Relaxed structures: Pnma Co2Si(001) on I4/mmm In(101)

5 cells of Co2Si(001) on 9 of In(101), with [120] along [1-2-1]; the film is strained by +0.8% and −3.0% in the plane and +0.9% along its normal. The learned potential PET-MAD placed the film on the substrate, for up to three pairs of terminations. DFT then relaxed up to 6 Å on each side of the interface, with the rest of the substrate held and the rest of the film rigid, and the same atoms of each slab alone.

The interface (80 Co, 45 In and 40 Si atoms), relaxed in r2SCAN+rVV10:
165
Lattice="6.614 5.7638 0 -4.9605 8.6457 0 0 0 40.32" pbc="T T F"
In 0 3.932 7.348
In 3.307 3.932 7.348
In -1.654 6.814 7.348
In 1.654 6.814 7.348
In 4.96 6.814 7.348
In -3.307 9.696 7.348
In 0 9.696 7.348
In 3.307 9.696 7.348
In 1.654 12.578 7.348
In 0 0.064 10.056
In -1.653 2.946 10.056
In 1.654 2.946 10.056
In -3.307 5.828 10.056
In 0 5.828 10.056
In 3.307 5.828 10.056
In -1.653 8.71 10.056
In 1.654 8.71 10.056
In 0 11.592 10.056
In 0 1.969 12.687
In -1.653 4.851 12.687
In 1.653 4.851 12.687
In 4.96 4.851 12.687
In -3.307 7.733 12.687
In 0 7.733 12.687
In 3.307 7.733 12.687
In -1.653 10.615 12.687
In 1.653 10.615 12.687
In 3.35 3.876 15.081
In -1.511 6.963 15.224
In 1.874 12.36 15.171
In 1.69 6.947 15.297
In 4.903 6.829 15.461
In -3.502 9.905 15.526
In 0.057 9.868 15.547
In 4.097 9.917 15.735
In 0.404 4.235 16.369
In 2.155 8.874 17.685
In -1.627 8.44 17.806
In 1.669 13.649 17.784
In 3.299 4.56 17.863
In 1.333 2.214 18.525
In -2.766 5.679 18.492
In 0.787 6.325 18.517
In 4.601 7.331 18.517
In 0.196 10.975 18.544
Co 3.202 3.035 20.098
Co -1.149 7.049 20.058
Co 2.507 7.619 20.052
Co 1.874 12.262 20.08
Co -0.447 2.398 20.275
Si -0.765 4.602 20.462
Si 2.87 5.231 20.515
Si 6.516 5.806 20.499
Si -1.424 9.26 20.495
Si 2.212 9.81 20.492
Co 1.575 1.478 21.21
Co -2.756 5.497 21.174
Co 0.864 6.074 21.18
Co 4.499 6.652 21.218
Co 0.239 10.695 21.194
Co -3.091 7.828 21.546
Co 0.544 8.398 21.533
Co 1.211 3.791 21.559
Co 4.856 4.371 21.555
Co 4.184 8.976 21.559
Si 3.196 2.994 22.393
Si -1.114 7.029 22.373
Si 2.518 7.596 22.367
Si 1.87 12.209 22.387
Si -0.455 2.437 22.499
Co -0.801 4.806 22.738
Co 2.175 9.98 22.749
Co 2.835 5.373 22.763
Co 6.479 5.959 22.752
Co -1.449 9.407 22.754
Co 1.479 2.081 23.61
Co -2.834 6.117 23.593
Co 0.794 6.694 23.593
Co 4.418 7.263 23.611
Co 0.143 11.307 23.603
Si 1.109 4.465 23.897
Si 4.754 5.037 23.894
Si -3.181 8.495 23.89
Si 0.454 9.074 23.895
Si 4.088 9.654 23.894
Co -0.55 3.106 24.72
Co 3.092 3.676 24.707
Co -1.208 7.709 24.701
Co 2.424 8.285 24.702
Co 1.773 12.898 24.702
Co -0.215 0.798 25.134
Co -0.878 5.412 25.134
Co 2.759 5.984 25.137
Co -1.536 10.018 25.135
Co 2.1 10.596 25.132
Si 1.443 2.178 25.926
Si -2.856 6.213 25.926
Si 0.782 6.789 25.926
Si 4.419 7.365 25.926
Si 0.12 11.4 25.926
Co 1.13 4.391 26.223
Co 4.768 4.968 26.223
Co -3.169 8.426 26.223
Co 0.469 9.002 26.223
Co 4.107 9.579 26.223
Co -0.468 2.502 27.127
Co 3.17 3.079 27.127
Co -1.129 7.113 27.127
Co 2.509 7.69 27.127
Co 1.847 12.301 27.127
Si -0.78 4.715 27.424
Si 2.858 5.292 27.424
Si 6.496 5.868 27.424
Si -1.441 9.326 27.424
Si 2.196 9.903 27.424
Co 1.542 1.464 28.195
Co -2.757 5.499 28.195
Co 0.881 6.075 28.195
Co 4.519 6.652 28.195
Co 0.219 10.686 28.195
Co 1.212 3.767 28.621
Co 4.85 4.344 28.621
Co -3.087 7.802 28.621
Co 0.551 8.378 28.621
Co 4.188 8.955 28.621
Si -0.452 2.434 29.441
Si 3.186 3.01 29.441
Si -1.113 7.045 29.441
Si 2.525 7.621 29.441
Si 1.863 12.232 29.441
Co -0.8 4.821 29.735
Co 2.838 5.398 29.735
Co 6.476 5.974 29.735
Co -1.461 9.432 29.735
Co 2.177 10.009 29.735
Co 1.463 2.086 30.575
Co -2.836 6.12 30.575
Co 0.802 6.697 30.575
Co 4.44 7.273 30.575
Co 0.141 11.308 30.575
Si 1.12 4.439 30.844
Si 4.758 5.015 30.844
Si -3.179 8.474 30.844
Si 0.459 9.05 30.844
Si 4.096 9.626 30.844
Co -0.543 3.097 31.76
Co 3.095 3.673 31.76
Co -1.204 7.708 31.76
Co 2.433 8.284 31.76
Co 1.772 12.895 31.76
Co -0.213 0.821 32.117
Co -0.874 5.432 32.117
Co 2.764 6.008 32.117
Co -1.535 10.043 32.117
Co 2.102 10.619 32.117
Si 1.431 2.302 32.892
Si -2.868 6.336 32.892
Si 0.77 6.913 32.892
Si 4.408 7.489 32.892
Si 0.109 11.524 32.892
Co 1.111 4.556 33.035
Co 4.749 5.132 33.035
Co -3.188 8.59 33.035
Co 0.45 9.167 33.035
Co 4.087 9.743 33.035

The strained slab of Pnma Co2Si(001) alone (80 Co and 40 Si atoms), relaxed in r2SCAN+rVV10:
120
Lattice="6.614 5.7638 0 -4.9605 8.6457 0 0 0 25.92" pbc="T T F"
Co -0.47 2.423 6.537
Co 3.168 2.999 6.537
Co -1.131 7.034 6.537
Co 2.507 7.61 6.537
Co 1.845 12.221 6.537
Si -0.785 4.682 6.693
Si 2.852 5.259 6.693
Si 6.49 5.835 6.693
Si -1.447 9.293 6.693
Si 2.191 9.87 6.693
Co 1.523 1.503 7.5
Co -2.776 5.537 7.5
Co 0.862 6.114 7.5
Co 4.5 6.69 7.5
Co 0.201 10.725 7.5
Co 1.191 3.848 7.814
Co 4.828 4.425 7.814
Co -3.108 7.883 7.814
Co 0.529 8.46 7.814
Co 4.167 9.036 7.814
Si -0.471 2.472 8.738
Si 3.167 3.048 8.738
Si -1.132 7.083 8.738
Si 2.506 7.659 8.738
Si 1.844 12.27 8.738
Co -0.814 4.833 9.026
Co 2.824 5.409 9.026
Co 6.462 5.986 9.026
Co -1.475 9.444 9.026
Co 2.163 10.02 9.026
Co 1.447 2.096 9.89
Co -2.852 6.13 9.89
Co 0.786 6.707 9.89
Co 4.424 7.283 9.89
Co 0.125 11.318 9.89
Si 1.1 4.481 10.167
Si 4.738 5.057 10.167
Si -3.199 8.515 10.167
Si 0.439 9.092 10.167
Si 4.076 9.668 10.167
Co -0.563 3.125 10.999
Co 3.074 3.702 10.999
Co -1.225 7.737 10.999
Co 2.413 8.313 10.999
Co 1.751 12.924 10.999
Co -0.228 0.818 11.419
Co -0.89 5.429 11.419
Co 2.748 6.005 11.419
Co -1.551 10.04 11.419
Co 2.087 10.616 11.419
Si 1.43 2.2 12.211
Si -2.869 6.234 12.211
Si 0.768 6.811 12.211
Si 4.406 7.387 12.211
Si 0.107 11.422 12.211
Co 1.117 4.413 12.508
Co 4.755 4.989 12.508
Co -3.182 8.447 12.508
Co 0.456 9.024 12.508
Co 4.093 9.6 12.508
Co -0.481 2.524 13.412
Co 3.157 3.1 13.412
Co -1.143 7.135 13.412
Co 2.495 7.711 13.412
Co 1.834 12.322 13.412
Si -0.793 4.737 13.71
Si 2.844 5.313 13.71
Si 6.482 5.89 13.71
Si -1.455 9.348 13.71
Si 2.183 9.924 13.71
Co 1.529 1.486 14.48
Co -2.77 5.52 14.48
Co 0.867 6.097 14.48
Co 4.505 6.673 14.48
Co 0.206 10.708 14.48
Co 1.199 3.789 14.906
Co 4.836 4.365 14.906
Co -3.1 7.824 14.906
Co 0.537 8.4 14.906
Co 4.175 8.976 14.906
Si -0.465 2.455 15.727
Si 3.173 3.031 15.727
Si -1.127 7.066 15.727
Si 2.511 7.642 15.727
Si 1.85 12.254 15.727
Co -0.813 4.843 16.02
Co 2.825 5.419 16.02
Co 6.462 5.996 16.02
Co -1.474 9.454 16.02
Co 2.163 10.03 16.02
Co 1.45 2.107 16.86
Co -2.849 6.142 16.86
Co 0.789 6.718 16.86
Co 4.426 7.295 16.86
Co 0.127 11.329 16.86
Si 1.107 4.46 17.129
Si 4.744 5.037 17.129
Si -3.192 8.495 17.129
Si 0.445 9.072 17.129
Si 4.083 9.648 17.129
Co -0.556 3.118 18.045
Co 3.081 3.695 18.045
Co -1.218 7.729 18.045
Co 2.42 8.306 18.045
Co 1.759 12.917 18.045
Co -0.226 0.842 18.402
Co -0.887 5.453 18.402
Co 2.75 6.029 18.402
Co -1.549 10.064 18.402
Co 2.089 10.64 18.402
Si 1.418 2.323 19.178
Si -2.881 6.358 19.178
Si 0.757 6.934 19.178
Si 4.394 7.51 19.178
Si 0.095 11.545 19.178
Co 1.098 4.577 19.321
Co 4.735 5.154 19.321
Co -3.201 8.612 19.321
Co 0.436 9.188 19.321
Co 4.074 9.764 19.321
